Relaxed surfaces of Ti3NC2 (Immm)

Miller indices refer to the conventional cell with roughly a = 3.0 Å, b = 9.1 Å, c = 4.3 Å. A slab's termination, or an adsorbate's site, needn't be the most stable one. Unless it was free, the lattice is the bulk crystal's, which may come from another functional.

A (001) slab (8 C, 4 N and 12 Ti atoms), relaxed in r2SCAN:
24
Lattice="3.0354 0 0 0 9.1167 0 0 0 21.1366" pbc="T T F"
C 0 3.024 7.316
C 0 6.093 7.316
N 0 0 7.358
Ti 1.518 1.514 7.447
Ti 1.518 7.603 7.447
Ti 1.518 4.558 7.452
Ti 0 0 9.527
C 1.518 1.524 9.481
Ti 0 3.029 9.513
N 1.518 4.558 9.461
Ti 0 6.087 9.513
C 1.518 7.593 9.481
Ti 1.518 1.529 11.624
Ti 1.518 4.558 11.61
Ti 1.518 7.588 11.624
N 0 0 11.676
C 0 3.035 11.656
C 0 6.082 11.656
Ti 0 0 13.685
Ti 0 3.044 13.689
Ti 0 6.072 13.689
C 1.518 1.534 13.821
N 1.518 4.558 13.779
C 1.518 7.582 13.821

A (001) slab with H added as an adsorbate (16 C, 1 H, 8 N and 24 Ti atoms), relaxed in r2SCAN with the first 24 atoms held:
49
Lattice="6.0708 0 0 0 9.1167 0 0 0 21.1366" pbc="T T F"
N 0 0 6.108
N 3.035 0 6.108
C 0 3.024 6.066
C 3.035 3.024 6.066
C 0 6.093 6.066
C 3.035 6.093 6.066
Ti 1.518 1.514 6.197
Ti 4.553 1.514 6.197
Ti 1.518 4.558 6.202
Ti 4.553 4.558 6.202
Ti 1.518 7.603 6.197
Ti 4.553 7.603 6.197
C 1.518 1.524 8.231
C 4.553 1.524 8.231
N 1.518 4.558 8.211
N 4.553 4.558 8.211
C 1.518 7.593 8.231
C 4.553 7.593 8.231
Ti 0 0 8.277
Ti 3.035 0 8.277
Ti 0 3.029 8.263
Ti 3.035 3.029 8.263
Ti 0 6.087 8.263
Ti 3.035 6.087 8.263
Ti 1.518 4.565 10.341
N 3.037 0.001 10.432
N 6.069 0.001 10.432
Ti 1.518 1.533 10.371
Ti 4.553 1.532 10.373
C 3.038 3.034 10.413
C 6.068 3.034 10.413
Ti 4.553 4.565 10.357
C 3.036 6.084 10.405
C 6.07 6.084 10.405
Ti 1.518 7.576 10.357
Ti 4.553 7.582 10.368
Ti 0.034 3.083 12.425
Ti 3.001 3.083 12.425
Ti 3.043 6.076 12.433
Ti 6.063 6.076 12.433
Ti 0.031 9.087 12.414
Ti 3.005 9.087 12.414
N 1.518 4.56 12.547
N 4.553 4.578 12.523
C 1.518 1.544 12.565
C 4.553 1.558 12.65
C 1.518 7.593 12.57
C 4.553 7.579 12.57
H 4.553 1.219 13.717

A (001) slab with Cl added as an adsorbate (16 C, 1 Cl, 8 N and 24 Ti atoms), relaxed in r2SCAN with the first 24 atoms held:
49
Lattice="6.0708 0 0 0 9.1167 0 0 0 21.1366" pbc="T T F"
N 0 0 6.108
N 3.035 0 6.108
C 0 3.024 6.066
C 3.035 3.024 6.066
C 0 6.093 6.066
C 3.035 6.093 6.066
Ti 1.518 1.514 6.197
Ti 4.553 1.514 6.197
Ti 1.518 4.558 6.202
Ti 4.553 4.558 6.202
Ti 1.518 7.603 6.197
Ti 4.553 7.603 6.197
C 1.518 1.524 8.231
C 4.553 1.524 8.231
N 1.518 4.558 8.211
N 4.553 4.558 8.211
C 1.518 7.593 8.231
C 4.553 7.593 8.231
Ti 0 0 8.277
Ti 3.035 0 8.277
Ti 0 3.029 8.263
Ti 3.035 3.029 8.263
Ti 0 6.087 8.263
Ti 3.035 6.087 8.263
N 0 0.003 10.418
Ti 1.519 1.528 10.373
Ti 4.552 1.528 10.373
C 0 3.033 10.396
C 3.035 3.037 10.41
Ti 1.529 4.572 10.385
Ti 4.541 4.572 10.385
C 0 6.084 10.412
C 3.035 6.081 10.408
Ti 1.534 7.575 10.389
Ti 4.537 7.575 10.389
N 3.035 9.113 10.427
Ti 3.035 0.009 12.442
Ti 0 3.051 12.432
Ti 0 9.115 12.428
Ti 3.035 3.05 12.453
N 1.491 4.541 12.478
N 4.58 4.541 12.478
Ti 0 6.068 12.452
C 1.52 1.535 12.56
C 4.551 1.535 12.56
C 1.51 7.597 12.557
C 4.561 7.597 12.557
Ti 3.035 6.086 12.682
Cl 3.035 5.763 14.979

A (001) slab with Cl added as an adsorbate (16 C, 1 Cl, 8 N and 24 Ti atoms), relaxed in r2SCAN with the first 24 atoms held:
49
Lattice="6.0708 0 0 0 9.1167 0 0 0 21.1366" pbc="T T F"
N 0 0 6.108
N 3.035 0 6.108
C 0 3.024 6.066
C 3.035 3.024 6.066
C 0 6.093 6.066
C 3.035 6.093 6.066
Ti 1.518 1.514 6.197
Ti 4.553 1.514 6.197
Ti 1.518 4.558 6.202
Ti 4.553 4.558 6.202
Ti 1.518 7.603 6.197
Ti 4.553 7.603 6.197
C 1.518 1.524 8.231
C 4.553 1.524 8.231
N 1.518 4.558 8.211
N 4.553 4.558 8.211
C 1.518 7.593 8.231
C 4.553 7.593 8.231
Ti 0 0 8.277
Ti 3.035 0 8.277
Ti 0 3.029 8.263
Ti 3.035 3.029 8.263
Ti 0 6.087 8.263
Ti 3.035 6.087 8.263
N 0 0 10.43
N 3.035 0 10.433
Ti 1.529 1.53 10.381
Ti 4.542 1.53 10.381
C 0 3.025 10.39
C 3.035 3.034 10.425
Ti 1.529 4.558 10.383
Ti 4.541 4.558 10.382
C 0 6.092 10.39
C 3.035 6.083 10.425
Ti 1.529 7.587 10.381
Ti 4.542 7.587 10.381
Ti 0 0 12.433
Ti -0.001 3.057 12.423
N 1.444 4.558 12.402
N 4.627 4.558 12.402
Ti -0.001 6.06 12.423
Ti 3.035 0 12.458
C 1.524 1.538 12.579
C 4.547 1.538 12.58
Ti 3.035 3.064 12.569
Ti 3.035 6.053 12.569
C 1.524 7.578 12.579
C 4.547 7.578 12.58
Cl 3.036 4.558 14.751

A (001) slab (16 C, 8 N and 24 Ti atoms), relaxed in HSE06+D4 with the first 24 atoms held:
48
Lattice="6.0708 0 0 0 9.1167 0 0 0 21.1366" pbc="T T F"
N 0 0 6.108
N 3.035 0 6.108
C 0 3.024 6.066
C 3.035 3.024 6.066
C 0 6.093 6.066
C 3.035 6.093 6.066
Ti 1.518 1.514 6.197
Ti 4.553 1.514 6.197
Ti 1.518 4.558 6.202
Ti 4.553 4.558 6.202
Ti 1.518 7.603 6.197
Ti 4.553 7.603 6.197
C 1.518 1.524 8.231
C 4.553 1.524 8.231
N 1.518 4.558 8.211
N 4.553 4.558 8.211
C 1.518 7.593 8.231
C 4.553 7.593 8.231
Ti 0 0 8.277
Ti 3.035 0 8.277
Ti 0 3.029 8.263
Ti 3.035 3.029 8.263
Ti 0 6.087 8.263
Ti 3.035 6.087 8.263
Ti 1.518 1.532 10.344
Ti 4.553 1.532 10.344
Ti 1.518 4.558 10.329
Ti 4.553 4.558 10.329
Ti 1.518 7.585 10.344
Ti 4.553 7.585 10.344
N 0 0 10.388
N 3.035 0 10.388
C 0 3.035 10.373
C 3.035 3.035 10.373
C 0 6.081 10.373
C 3.035 6.081 10.373
Ti 0 0 12.373
Ti 3.035 0 12.373
Ti 0 3.039 12.382
Ti 3.035 3.039 12.382
Ti 0 6.078 12.382
Ti 3.035 6.078 12.382
C 1.518 1.536 12.507
C 4.553 1.536 12.507
N 1.518 4.558 12.465
N 4.553 4.558 12.465
C 1.518 7.58 12.507
C 4.553 7.58 12.507

A (001) slab with H added as an adsorbate (16 C, 1 H, 8 N and 24 Ti atoms), relaxed in HSE06+D4 with the first 24 atoms held:
49
Lattice="6.0708 0 0 0 9.1167 0 0 0 21.1366" pbc="T T F"
N 0 0 6.108
N 3.035 0 6.108
C 0 3.024 6.066
C 3.035 3.024 6.066
C 0 6.093 6.066
C 3.035 6.093 6.066
Ti 1.518 1.514 6.197
Ti 4.553 1.514 6.197
Ti 1.518 4.558 6.202
Ti 4.553 4.558 6.202
Ti 1.518 7.603 6.197
Ti 4.553 7.603 6.197
C 1.518 1.524 8.231
C 4.553 1.524 8.231
N 1.518 4.558 8.211
N 4.553 4.558 8.211
C 1.518 7.593 8.231
C 4.553 7.593 8.231
Ti 0 0 8.277
Ti 3.035 0 8.277
Ti 0 3.029 8.263
Ti 3.035 3.029 8.263
Ti 0 6.087 8.263
Ti 3.035 6.087 8.263
Ti 1.518 1.536 10.34
Ti 4.553 1.534 10.346
Ti 1.518 4.566 10.307
Ti 4.553 4.566 10.322
Ti 1.518 7.571 10.326
Ti 4.553 7.579 10.336
N 3.037 0.001 10.394
N 6.069 0.001 10.394
C 3.038 3.034 10.38
C 6.068 3.034 10.38
C 3.037 6.083 10.371
C 6.069 6.083 10.371
Ti 0.038 3.083 12.363
Ti 2.998 3.083 12.363
Ti 3.046 6.078 12.372
Ti 6.06 6.078 12.372
Ti 0.034 9.084 12.351
Ti 3.001 9.084 12.351
C 1.518 1.545 12.501
N 1.518 4.558 12.482
N 4.553 4.579 12.462
C 1.518 7.594 12.501
C 4.553 7.578 12.505
C 4.553 1.558 12.57
H 4.553 1.221 13.637

A (001) slab with Cl added as an adsorbate (16 C, 1 Cl, 8 N and 24 Ti atoms), relaxed in HSE06+D4 with the first 24 atoms held:
49
Lattice="6.0708 0 0 0 9.1167 0 0 0 21.1366" pbc="T T F"
N 0 0 6.108
N 3.035 0 6.108
C 0 3.024 6.066
C 3.035 3.024 6.066
C 0 6.093 6.066
C 3.035 6.093 6.066
Ti 1.518 1.514 6.197
Ti 4.553 1.514 6.197
Ti 1.518 4.558 6.202
Ti 4.553 4.558 6.202
Ti 1.518 7.603 6.197
Ti 4.553 7.603 6.197
C 1.518 1.524 8.231
C 4.553 1.524 8.231
N 1.518 4.558 8.211
N 4.553 4.558 8.211
C 1.518 7.593 8.231
C 4.553 7.593 8.231
Ti 0 0 8.277
Ti 3.035 0 8.277
Ti 0 3.029 8.263
Ti 3.035 3.029 8.263
Ti 0 6.087 8.263
Ti 3.035 6.087 8.263
Ti 1.521 1.531 10.339
Ti 4.55 1.531 10.339
N 0 0.002 10.378
C 0 3.032 10.36
C 3.035 3.036 10.374
Ti 1.529 4.572 10.354
Ti 4.542 4.572 10.354
C 0 6.086 10.377
C 3.035 6.081 10.372
Ti 1.533 7.573 10.355
Ti 4.538 7.573 10.355
N 3.035 9.115 10.389
Ti 0 -0.001 12.367
Ti 3.035 0.01 12.378
Ti 0 3.046 12.374
Ti 3.035 3.044 12.393
N 1.487 4.54 12.413
N 4.584 4.54 12.413
Ti 0 6.074 12.39
C 1.52 1.538 12.497
C 4.551 1.538 12.497
C 1.51 7.597 12.493
C 4.561 7.597 12.493
Ti 3.035 6.094 12.603
Cl 3.035 5.762 14.888
